Relaxed structures: Pb3Ru on amorphous HfSiO4

The learned potential PET-MAD made the oxide and the electrode by melting and quenching. DFT then relaxed the atoms toward forces of 0.1 eV/Å.

A periodic stack of oxide and electrode (Hf19O76Pb35Ru11Si19), relaxed in r2SCAN:
160
Lattice="10.5 0 0 0 10.5 0 0 0 27.7618" pbc="T T T"
Si 9.997 1.645 0.344
O 1.853 9.123 0.398
O 6.969 7.3 0.524
Hf 9.021 8.251 0.732
O 4.878 9.108 0.843
O 9.92 6.558 1.062
O 5.563 4.889 1.381
O 3.58 6.651 1.396
Hf 5.538 0.739 1.469
Si 6.175 8.37 1.473
O 7.215 9.651 1.533
O 3.357 0.79 1.712
O 2.961 4.051 1.797
O 10.12 1.464 1.934
Si 4.034 5.243 2
O 9.943 9.457 2.01
Hf 1.397 10.323 1.984
O 8.421 4.614 2.084
O 7.319 1.637 2.405
Si 9.369 5.878 2.428
O 5.09 2.431 2.568
Hf 6.79 3.647 2.628
Hf 3.164 2.402 2.907
O 8.436 7.199 2.864
O 5.966 7.848 2.989
Hf 8.66 0.324 3.101
O 2.02 8.925 3.187
O 1.576 1.111 3.642
O 4.223 5.322 3.609
O 10.452 5.635 3.565
Si 7.342 7.85 3.909
O 7.81 9.341 4.204
O 6.737 4.321 4.419
O 9.152 1.217 4.732
Si 2.257 8.531 4.742
O 3.531 1.987 4.846
O 3.55 7.545 4.921
Si 3.766 5.94 5.046
Si 2.281 1.014 5.166
O 7.173 6.857 5.154
O 0.98 7.742 5.351
O 2.391 5.231 5.518
Hf 0.52 5.812 5.453
O 2.575 9.952 5.5
O 9.765 3.928 5.628
Si 6.581 5.406 5.621
O 5.024 5.601 6.022
O 1.292 1.649 6.263
Hf 9.883 1.926 6.381
O 7.464 4.912 6.87
Si 9.038 4.505 7.025
O 9.969 5.819 7.206
O 9.152 3.152 7.89
Pb 9.604 9.764 7.989
Pb 6.53 0.102 8.249
Pb 2.07 8.834 8.742
Pb 5.046 7.813 8.786
Pb 8.153 7.483 9.293
Pb 1.161 1.402 9.766
Pb 5.76 2.888 10.183
Pb 8.589 1.46 10.338
Pb 4.157 0.332 10.38
Pb 0.99 6.342 10.541
Pb 5.221 5.85 11.285
Pb 2.718 3.478 11.492
Pb 10.393 9.471 11.457
Pb 8.387 4.52 11.759
Ru 9.175 7.079 11.908
Pb 3.289 8.372 11.868
Pb 6.779 8.546 12.054
Ru 2.687 5.864 12.745
Pb 6.592 1.038 12.794
Pb 0.144 2.333 12.99
Ru 0.294 5.215 13.347
Ru 0.803 7.686 13.456
Ru 6.959 6.214 13.574
Pb 3.9 1.567 14.368
Ru 2.187 3.75 14.452
Ru 9.17 6.715 14.505
Pb 4.673 5.183 14.628
Pb 9.249 9.576 14.685
Pb 2.38 9.368 14.941
Ru 2.247 6.344 15.145
Pb 7.984 4.089 15.215
Pb 6.636 7.925 15.759
Ru 0.109 5.087 15.911
Ru 0.339 7.747 16.14
Pb 0.569 2.022 16.175
Pb 7.913 1.188 16.901
Pb 4.891 10.265 17.001
Ru 8.657 6.419 17.084
Pb 5.16 2.793 17.159
Pb 2.433 4.265 17.292
Pb 3.578 7.341 17.422
Pb 6.225 5.537 17.879
Pb 1.444 9.888 17.963
Pb 8.823 8.927 18.103
Pb 9.284 3.955 18.352
Pb 0.536 6.604 18.718
O 5.866 6.176 20.298
O 6.804 8.929 20.686
O 4.304 10.446 21.022
Si 6.547 7.386 21.099
O 2.535 5.955 21.623
O 5.18 3.79 21.693
O 7.898 6.843 21.848
Hf 4.468 5.697 21.877
O 1.763 10.004 21.933
Si 3.152 0.293 22.055
O 7.911 3.253 22.062
O 10.469 6.581 22.221
O 5.304 7.607 22.191
O 9.48 9.029 22.22
Hf 5.837 9.821 22.184
O 6.466 1.252 22.375
O 2.87 1.838 22.446
Si 6.323 2.928 22.368
O 0.896 4.091 22.511
Si 9.183 7.479 22.547
Si 1.258 5.655 22.561
O 10.3 1.46 23.028
Hf 0.329 9.988 23.25
O 3.951 10.101 23.436
Hf 8.509 2.198 23.597
Hf 1.508 2.617 23.636
O 4.319 5.56 23.808
O 6.846 9.044 23.834
O 6.43 3.161 24.01
O 1.555 6.01 24.145
O 8.98 7.509 24.228
O 0.983 8.665 24.616
O 1.91 0.662 24.728
Si 3.492 0.148 24.914
O 9.447 3.316 24.899
Si 7.532 8.093 24.913
O 2.352 3.601 25.08
O 9.853 0.069 25.223
O 7.54 1.213 25.255
O 4.451 1.338 25.313
Hf 3.289 5.321 25.398
O 6.974 6.743 25.547
Hf 0.342 6.911 25.549
Hf 5.867 2.568 25.863
Si 8.458 0.136 26.039
O 3.243 9.517 26.057
O 7.821 9.132 26.206
Si 9.095 4.013 26.334
O 4.868 4.243 26.338
O 9.673 5.495 26.264
Hf 1.133 9.88 26.355
O 7.469 4.031 26.623
O 2.038 6.685 26.572
O 4.573 6.734 26.556
O 10.231 8.409 26.893
Hf 6.202 5.707 27.036
O 8.808 0.631 27.546
O 9.774 3.118 27.515
O 0.89 0.962 27.608
O 5.92 1.595 27.64
Hf 3.368 7.891 27.668

A periodic stack of oxide and electrode (Hf19O76Pb35Ru11Si19), relaxed in r2SCAN:
160
Lattice="10.5 0 0 0 10.5 0 0 0 27.4736" pbc="T T T"
Hf 10.212 4.054 0.022
O 5.435 0.19 0.334
O 1.699 3.841 0.269
O 9.191 0.368 0.37
O 2.846 9.775 0.362
O 4.171 4.652 0.482
O 2.049 6.875 0.473
O 3.635 2.004 0.845
O 7.852 8.165 0.928
Si 3.088 3.572 0.995
Hf 6.058 8.827 0.956
Hf 1.499 8.702 1.221
O 10.234 2.465 1.55
Hf 8.912 6.653 1.553
Si 9.958 0.895 1.688
O 6.122 3.206 1.804
Hf 5.314 1.479 1.959
O 9.883 4.842 2.017
O 0.777 0.042 2.093
O 7.253 5.67 2.112
O 6.695 10.472 2.482
O 3.023 3.709 2.6
O 10.334 7.823 2.601
O 5.112 8.14 2.563
Si 6.724 4.335 2.837
O 9.075 0.859 3.076
O 2.752 9.189 3.157
O 7.923 3.512 3.527
Hf 9.858 3.469 3.486
Si 7.836 10.426 3.633
Si 4.092 8.399 3.734
O 4.556 1.358 3.785
O 8.32 8.897 3.887
O 1.36 2.189 4.047
Si 2.283 3.576 4.001
O 5.59 4.704 3.96
Hf 1.671 0.132 4.126
O 1.152 4.728 4.132
Si 9.827 8.297 4.105
O 3.526 7.1 4.521
O 0.212 9.513 4.682
O 4.783 9.33 4.91
O 7.322 0.611 4.991
O 9.807 7.001 5.049
O 3.386 3.678 5.159
O 9.687 3.922 5.441
Si 4.898 4.294 5.361
Hf 5.551 1.213 5.488
O 2.584 10.282 5.838
Hf 0.233 5.478 5.884
O 5.71 3.079 6.051
Si 3.483 6.691 6.11
O 4.691 5.605 6.311
Si 3.937 9.542 6.336
O 2.046 6.119 6.488
O 3.77 8.067 6.98
O 4.863 0.146 7.051
Pb 9.128 0.743 8.515
Pb 0.864 3.384 8.47
Pb 9.548 5.965 8.788
Pb 7.26 3.411 9.027
Pb 4.252 2.677 9.68
Pb 6.623 7.216 9.659
Pb 2.887 5.733 9.777
Pb 1.355 10.271 9.75
Pb 6.053 0.189 10.116
Ru 9.488 2.81 10.449
Pb 0.282 7.647 11.012
Pb 3.747 8.638 10.97
Ru 0.542 4.837 11.086
Ru 8.329 5.059 11.184
Pb 1.629 2.272 11.502
Pb 5.473 4.971 11.706
Pb 8.717 0.489 11.76
Ru 7.204 2.812 11.956
Pb 7.597 7.749 12.572
Pb 4.763 1.497 12.892
Ru 9.576 3.618 12.897
Ru 9.799 6.121 13.107
Pb 1.947 5.189 13.527
Ru 7.53 5.095 13.715
Pb 2.74 8.695 14.118
Pb 9.99 9.407 14.377
Pb 0.783 2.137 14.723
Pb 7.517 2.494 14.75
Pb 5.35 6.612 14.78
Pb 6.467 9.691 14.848
Ru 0.706 6.976 15.201
Ru 9.686 4.828 15.278
Ru 8.478 7.128 15.256
Pb 4.123 3.49 15.407
Ru 1.557 4.395 16.263
Pb 7.144 4.957 16.916
Pb 3.054 6.633 17.049
Pb 4.087 9.57 17.012
Pb 8.716 0.286 17.116
Pb 0.871 9.229 17.306
Pb 2.235 1.707 17.58
Pb 5.642 1.708 17.596
Pb 7.088 8.166 17.57
Pb 9.889 3.169 17.677
Pb 10.182 6.38 17.741
Pb 3.644 4.133 18.591
O 0.579 0.756 20.591
O 1.31 8.597 20.76
O 0.021 3.425 20.966
O 5.137 2.621 21.266
O 8.006 4.394 21.337
O 10.175 6.053 21.281
Si 0.76 2.101 21.547
Si 0.73 9.912 21.478
O 2.402 2.316 21.594
Si 9.575 4.591 21.67
O 9.827 9.166 22.044
Si 3.918 1.992 22.129
Hf 6.276 3.977 22.235
Hf 0.812 7.322 22.272
O 4.102 0.406 22.397
O 5.05 5.456 22.5
O 2.841 7.812 22.729
O 10.483 1.607 22.887
O 1.575 10.159 22.888
O 1.697 5.583 23.186
O 9.813 4.476 23.287
O 4.18 2.805 23.546
Hf 3.665 6.238 23.654
Hf 3.501 9.534 23.655
O 7.297 10.224 23.697
Hf 8.903 9.027 23.771
O 7.681 7.463 23.949
O 1.524 3.143 24.039
O 6.988 3.674 24.013
Si 0.742 4.518 24.046
O 0.012 7.679 24.187
O 4.969 7.834 24.232
Hf 1.018 1.249 24.572
Si 6.423 7.509 24.966
O 4.996 0.069 25.07
Si 3.854 3.156 25.102
O 9.767 10.343 25.131
Si 6.607 10.383 25.138
O 3.707 4.788 25.19
O 2.442 10.263 25.176
O 2.598 7.072 25.388
O 0.493 5.015 25.57
O 6.273 6.07 25.723
O 2.769 2.127 25.754
Hf 6.722 4.087 25.869
O 6.8 8.883 25.881
O 7.532 0.973 25.961
O 5.175 2.812 26.009
O 10.247 2.042 26.093
Hf 0.669 7.095 26.071
Si 9.134 0.845 26.289
Hf 3.728 0.562 26.702
O 8.3 3.731 26.905
Hf 3.671 6.287 26.964
O 0.292 8.671 27.184
O 9.747 6.132 27.315
O 4.888 7.699 27.34

A periodic stack of oxide and electrode (Hf19O76Pb35Ru11Si19), relaxed in r2SCAN:
160
Lattice="10.5 0 0 0 10.5 0 0 0 27.1709" pbc="T T T"
Hf 1.038 2.327 0.137
O 9.638 2.049 0.432
O 3.018 5.606 0.38
Hf 9.988 6.491 0.597
O 0.938 7.879 0.793
Si 1.905 9.162 0.752
O 7.882 9.945 0.94
O 5.223 7.278 1.134
Si 4.897 8.858 1.295
O 8.552 7.334 1.472
O 1.128 10.46 1.472
O 3.305 8.961 1.579
O 1.968 2.717 1.855
O 7.453 3.02 1.889
Hf 4.106 5.91 1.918
O 4.569 3.731 1.96
O 0.032 5.151 1.968
Si 3.34 2.701 2.629
Si 6.12 3.654 2.568
O 5.783 9.354 2.557
O 4.103 1.304 2.735
Hf 7.98 8.845 2.654
O 6.247 5.263 2.854
Si 0.439 10.454 3.02
O 9.835 9.295 3.133
O 10.176 1.356 3.301
O 3.012 6.559 3.383
Si 10.302 5.197 3.556
Hf 8.386 2.008 3.722
O 7.44 0.3 3.793
O 6.12 2.755 3.906
O 8.698 5.027 3.857
Hf 5.341 0.37 3.952
O 3.146 3.476 4.043
O 7.388 7.396 4.034
Si 7.273 5.82 4.128
O 1.637 10.25 4.092
O 0.446 6.56 4.166
O 0.527 3.957 4.348
Si 1.999 6.713 4.657
O 4.135 9.535 4.658
Si 1.972 3.9 5.11
Si 2.626 9.613 5.225
O 6.598 5.092 5.407
O 2.147 8.073 5.496
O 8.14 2.515 5.559
O 2.295 5.417 5.614
O 5.083 1.399 5.748
Hf 6.281 3.183 5.994
O 2.087 2.849 6.309
O 2.674 0.033 6.554
Hf 3.564 1.783 7.056
O 4.826 3.35 7.36
Pb 8.04 6.469 8.307
Pb 7.213 1.738 8.65
Pb 8.481 9.481 8.612
Pb 2.706 5.332 9.394
Pb 9.513 3.922 9.453
Pb 1.706 2.317 9.634
Pb 0.764 9.965 9.567
Pb 5.941 4.744 9.777
Pb 4.639 0.555 10.015
Pb 6.334 8.187 10.431
Pb 3.117 8.263 10.471
Pb 10.427 6.659 10.702
Ru 7.433 0.314 11.047
Ru 7.433 2.878 11.146
Ru 9.784 1.726 11.2
Ru 1.178 4.068 11.639
Pb 3.921 3.776 12.125
Pb 9.605 9.664 12.312
Ru 5.562 1.633 12.45
Ru 9.243 3.96 12.579
Pb 8.069 6.505 12.98
Pb 3.381 10.447 12.995
Pb 1.098 1.801 13.196
Pb 4.586 6.804 13.152
Ru 8.054 1.808 13.288
Ru 6.656 4.001 13.394
Pb 6.405 9.61 13.408
Pb 1.537 8.049 13.81
Pb 0.866 5.003 14.249
Pb 4.82 2.239 15.092
Ru 9.941 2.673 15.115
Ru 8.658 4.867 15.1
Pb 8.71 0.126 15.581
Ru 7.495 2.762 15.669
Pb 5.852 5.477 15.83
Pb 3.536 9.564 16.342
Pb 1.731 1.753 16.592
Pb 2.673 6.436 16.588
Pb 6.425 8.666 16.655
Pb 0.541 9.073 16.916
Pb 8.886 6.896 16.987
Pb 0.279 4.53 17.436
Pb 6.135 1.228 17.758
Pb 3.792 3.721 17.806
Pb 9.288 1.871 18.115
Pb 7.259 4.33 18.247
O 1.338 5.322 20.231
O 0.536 8.25 20.255
Si 0.646 6.695 20.748
O 3.399 0.351 20.839
O 9.598 6.255 20.925
O 8.762 9.601 20.899
O 6.107 9.94 20.856
O 0.729 0.148 21.214
O 1.913 2.586 21.284
Si 10.322 9.301 21.326
Si 2.073 1 21.549
O 6.41 4.783 21.5
Si 4.587 9.939 21.515
O 4.144 8.397 21.592
Si 7.365 9.2 21.613
O 7.176 7.597 21.839
Hf 8.032 5.721 21.956
Hf 1.658 4.438 22.1
O 1.61 6.823 22.123
O 3.5 5.105 22.24
O 8.83 3.994 22.74
O 10.201 8.613 22.798
O 8.088 1.316 22.908
O 4.76 0.101 22.991
Hf 5.198 4.398 23.009
Hf 3.621 7.219 23.093
O 2.268 0.884 23.223
O 7.186 9.539 23.229
O 0.015 2.157 23.35
Si 8.942 2.529 23.404
O 6.014 2.719 23.481
O 0.339 5.348 23.54
O 5.389 6.282 23.661
O 2.273 8.739 23.746
Hf 6.398 0.898 23.965
O 2.156 3.429 23.974
O 8.037 6.194 23.986
Hf 0.747 7.387 24.006
Si 1.421 1.995 24.112
Hf 6.677 7.804 24.184
O 4.742 8.523 24.498
O 2.513 6.387 24.657
Hf 3.388 10.029 24.794
Hf 9.395 4.979 24.921
O 8.655 2.981 24.985
O 4.478 4.113 25.061
O 4.562 1.256 25.24
O 1.344 1.321 25.553
O 10.2 6.754 25.661
O 7.241 0.658 25.829
Hf 2.611 4.756 25.817
O 7.331 8.504 25.871
Si 4.611 2.722 25.982
O 0.742 4.08 26.277
O 2.416 9.539 26.433
O 3.176 2.889 26.731
O 5.976 2.894 26.806
O 8.638 4.825 26.836
Si 7.027 9.834 26.775
Hf 8.004 2.901 26.974
O 5.405 9.703 27.163

A periodic stack of oxide and electrode (Hf19O76Pb35Ru11Si19), relaxed in r2SCAN:
160
Lattice="10.5 0 0 0 10.5 0 0 0 26.9632" pbc="T T T"
O 8.503 1.588 0.24
Hf 4.089 1.722 0.218
O 9.146 6.336 0.217
Si 10.106 1.723 0.349
O 0.254 0.235 0.509
O 3.259 10.149 0.466
O 5.908 2.032 0.844
O 1.244 4.861 0.778
O 6.728 7.296 0.939
O 7.751 4.022 0.984
Si 7.429 2.469 1.084
Hf 0.309 6.609 1.057
O 9.472 8.609 1.256
O 1.418 8.684 1.732
Si 0.072 9.679 1.712
O 2.917 1.971 1.781
O 0.02 2.468 1.752
O 3.434 5.227 1.911
Hf 7.899 5.784 1.902
Si 2.961 9.37 1.882
Hf 1.975 3.578 2.138
O 4.084 8.261 2.073
O 7.846 1.89 2.631
O 9.794 5.852 2.708
O 6.432 10.017 2.84
O 10.312 10.398 3.141
O 2.825 10.263 3.221
O 7.055 4.797 3.431
Hf 5.525 8.235 3.437
Si 3.407 5.572 3.546
O 7.496 7.412 3.455
Si 6.902 0.854 3.555
Hf 9.822 2.114 3.705
O 0.79 3.572 3.769
O 1.86 6.13 3.8
O 3.242 3.963 3.984
O 4.661 6.445 3.971
O 5.797 1.716 4.288
O 8.171 0.555 4.639
O 9.032 3.692 4.711
Hf 0.168 5.409 4.684
O 9.896 7.888 4.807
Si 3.279 10.142 4.814
Si 7.608 4.513 4.896
Si 8.302 7.527 4.864
O 4.596 9.22 4.857
O 0.569 1.414 5.124
Hf 0.163 9.857 5.189
O 3.473 1.123 5.446
O 8.372 5.96 5.429
Hf 2.24 2.951 5.495
O 2 9.437 5.56
O 7.438 8.681 5.653
O 6.601 3.8 5.9
O 1.109 4.492 6.106
Si 7.824 10.248 6.117
Hf 5.408 2.191 6.195
O 3.767 3.28 6.644
O 9.346 10.129 6.656
O 6.635 0.59 6.758
Pb 3.852 5.992 7.361
Pb 8.99 4.385 8.559
Pb 5.947 3.715 9.101
Pb 9.051 7.657 9.099
Pb 5.731 8.208 9.217
Pb 1.844 7.273 9.319
Pb 3.87 0.269 10.02
Ru 4.387 5.921 9.975
Pb 8.08 0.054 10.305
Ru 7.177 5.901 10.434
Pb 3.013 3.424 10.499
Pb 0.001 2.22 10.585
Ru 3.463 8.322 11.271
Pb 10.006 5.486 11.366
Pb 7.82 3.144 11.812
Ru 7.99 8.024 11.77
Ru 5.867 9.623 11.773
Ru 5.427 4.4 11.894
Ru 5.657 7.076 11.987
Pb 1.01 9.399 11.97
Pb 2.76 5.947 12.428
Pb 4.906 1.738 12.753
Ru 7.604 5.766 13.024
Pb 1.776 1.707 13.334
Pb 7.816 0.046 13.665
Pb 4.069 9.164 13.839
Pb 9.74 7.496 13.957
Ru 6.702 8.027 14.134
Pb 5.228 5.407 14.436
Pb 1.099 4.452 14.826
Pb 8.503 3.872 15.091
Pb 1.028 9.953 15.507
Ru 7.716 6.39 15.758
Pb 6.304 1.715 16.346
Pb 3.44 2.95 16.284
Pb 3.035 6.48 16.474
Pb 7.803 9.13 16.743
Ru 5.864 4.451 16.832
Pb 9.467 1.315 16.889
Pb 4.488 9.606 16.884
Pb 10.135 6.666 17.133
Pb 2.108 0.742 18.108
Pb 0.904 3.751 18.086
Pb 6.107 6.964 18.09
Pb 8.112 4.432 18.322
Pb 4.034 4.758 18.967
O 10.254 8.133 19.865
O 7.892 9.431 20.328
O 6.214 0.962 20.468
O 4.206 2.667 20.683
Si 9.382 9.161 20.812
O 0.28 5.75 21.183
Si 0.372 7.313 21.175
Si 6.681 10.108 21.192
O 5.409 9.077 21.269
Si 5.572 2.157 21.374
O 1.113 3.213 21.365
O 10.247 10.364 21.393
O 6.768 3.242 21.656
O 1.575 8.118 21.828
Hf 2.77 2.561 22.122
O 9.495 7.987 22.098
O 2.498 0.581 22.426
O 3.288 4.466 22.646
O 4.34 6.914 22.56
Si 5.352 8.167 22.607
Hf 0.289 4.419 22.716
O 7.226 10.413 22.692
O 6.835 7.59 22.796
Hf 1.109 9.888 22.79
O 5.065 1.66 22.853
O 8.726 5.246 23.216
Hf 7.3 3.762 23.447
Si 4.234 5.502 23.362
O 9.518 2.942 23.605
Hf 8.458 7.136 23.696
O 5.672 4.925 23.813
O 1.489 3.016 23.896
O 0.731 6.124 23.937
O 4.938 9.162 23.861
O 0.287 0.556 24.228
Hf 6.251 0.592 24.304
Si 0.204 2.142 24.424
O 2.113 8.538 24.462
O 7.04 2.319 24.731
O 3.276 6.015 24.712
Si 1.831 6.925 24.752
O 9.404 8.272 25.041
O 4.421 0.702 25.431
O 7.093 7.04 25.445
Hf 3.739 9.315 25.462
O 7.071 9.9 25.802
O 0.18 2.464 26.034
O 4.634 7.83 26.317
O 1.728 6.892 26.398
O 3.329 3.409 26.518
Si 5.899 6.837 26.544
Hf 8.202 8.5 26.524
Hf 3.27 5.308 26.804
O 5.259 5.397 26.751

A periodic stack of oxide and electrode (Hf19O76Pb35Ru11Si19), relaxed in r2SCAN:
160
Lattice="10.5 0 0 0 10.5 0 0 0 28.1124" pbc="T T T"
O 10.188 2.855 0.101
Hf 8.437 6.017 0.069
O 1.42 9.894 0.085
O 7.021 4.694 0.422
O 4.327 8.421 0.41
Si 5.723 3.792 0.719
O 4.309 4.702 0.845
O 9.36 0.062 1.172
Hf 0.961 6.695 1.401
O 3.066 6.63 1.61
O 7.563 7.285 1.572
Si 1.676 9.957 1.695
Hf 9.895 1.953 1.771
O 9.758 5.718 1.847
Hf 7.782 9.284 1.756
O 5.949 9.88 1.914
Si 4.549 9.024 1.962
O 5.778 3.055 2.135
O 1.738 4.605 2.135
Si 3.296 5.1 2.141
O 0.787 8.665 2.182
O 3.203 9.906 2.164
O 1.088 0.857 2.323
O 8.106 2.062 2.496
Si 6.989 2.978 3.231
O 4.727 7.984 3.159
O 8.783 8.601 3.425
O 0.047 2.872 3.534
O 7.546 4.487 3.476
O 4.006 4.811 3.53
Hf 7.911 6.433 3.527
O 1.272 6.708 3.516
Hf 0.447 4.885 3.844
Hf 0.079 8.186 4.235
Hf 1.386 1.504 4.326
O 3.223 1.892 4.262
O 6.468 2.219 4.544
O 1.407 9.881 4.471
O 9.591 6.252 4.606
O 6.718 7.061 4.879
O 1.879 4.434 5.091
Si 3.487 4.837 5.121
Hf 4.966 7.847 5.167
O 4.527 10.029 5.154
Hf 4.77 1.849 5.461
O 3.737 6.356 5.58
O 4.32 3.729 5.934
O 0.813 1.029 6.185
O 0.1 8.747 6.181
Si 1.185 9.945 6.156
Si 4.168 9.925 6.778
O 2.546 9.652 6.958
O 4.95 8.564 7.106
O 4.564 0.923 7.25
Pb 7.103 2.151 9.09
Pb 0.075 7.509 9.278
Pb 4.657 4.432 9.389
Pb 7.244 6.679 9.643
Pb 1.528 4.514 10.013
Pb 3.025 8.732 9.988
Pb 9.855 0.168 10.111
Pb 8.881 4.245 10.507
Pb 4.233 1.109 10.695
Pb 6.914 10.159 11.146
Ru 8.808 8.205 11.373
Ru 2.626 6.523 11.533
Ru 0.835 8.662 11.85
Ru 10.443 6.21 11.925
Pb 5.228 6.266 11.94
Pb 6.226 3.286 12.032
Pb 1.463 0.942 12.471
Ru 7.935 6.093 12.681
Ru 9.385 10.322 12.958
Pb 2.158 4.252 13.323
Pb 3.542 9.171 13.341
Pb 9.457 2.696 13.373
Ru 1.542 7.037 13.744
Ru 9.684 7.808 13.676
Pb 6.595 8.22 14.078
Ru 10.141 5.228 14.316
Ru 1.01 9.5 14.442
Pb 6.966 0.868 14.477
Pb 7.257 4.525 14.993
Pb 4.499 3.082 15.186
Pb 3.918 6.369 15.265
Ru 8.346 6.869 15.563
Pb 9.063 9.532 16.094
Pb 0.913 7.426 16.477
Pb 1.349 0.699 16.594
Pb 1.348 4.213 16.609
Pb 4.377 9.862 16.555
Pb 9.187 2.644 16.848
Pb 6.258 7.216 17.395
Pb 6.903 0.719 17.886
Pb 9.154 5.678 17.959
Pb 3.792 2.208 18.113
Pb 6.33 3.998 18.081
Pb 3.288 6.116 18.334
Pb 2.232 9.214 18.913
Pb 5.245 9.185 19.566
O 10.011 9.805 20.703
O 5.225 6.165 20.829
O 8.138 7.689 20.8
O 1.78 1.485 21.441
O 3.474 3.552 21.548
Si 9.259 8.61 21.503
O 7.847 4.679 21.758
Hf 6.935 6.402 21.761
Hf 10.491 0.847 21.862
O 4.436 1.082 21.905
O 9.474 2.519 21.892
Hf 3.791 5.435 21.914
Si 3.159 2.055 22.023
O 2.142 6.416 22.163
O 10.351 7.645 22.213
O 10.421 4.968 22.332
Si 9.136 3.996 22.444
O 8.562 9.552 22.694
Si 0.647 6.36 22.761
O 5.222 5.872 23.358
O 6.014 9.586 23.446
O 7.41 7.33 23.453
O 0.425 0.242 23.648
Hf 5.28 0.84 23.684
O 6.903 1.893 23.742
O 3.127 2.081 23.732
Si 7.464 8.905 23.71
O 8.725 3.844 24.049
O 3.429 4.535 24.325
O 0.74 6.386 24.38
Si 7.417 3.081 24.711
Si 4.942 5.118 24.772
Si 2.642 3.187 24.859
O 6.097 3.998 24.938
O 1.064 3.314 25.042
Si 0.84 10.364 25.136
O 7.902 9.182 25.256
O 2.428 10.347 25.361
O 4.923 0.92 25.693
O 0.255 8.899 25.708
O 8.109 2.639 26.097
O 10.466 0.795 26.212
O 4.739 5.83 26.188
Hf 0.752 6.925 26.227
O 3.288 2.876 26.306
Hf 9.983 3.254 26.311
O 5.511 8.821 26.294
O 2.681 7.842 26.466
Si 7.074 8.561 26.52
O 9.769 5.244 26.744
Hf 3.735 9.652 26.732
O 7.449 7.023 26.814
Si 4.398 1.873 26.923
Hf 9.988 9.752 27.499
O 5.532 2.764 27.616
O 1.776 5.907 27.695
Hf 3.708 6.615 27.684
O 7.86 9.356 27.754
O 3.796 0.761 27.906
O 10.167 7.633 27.959
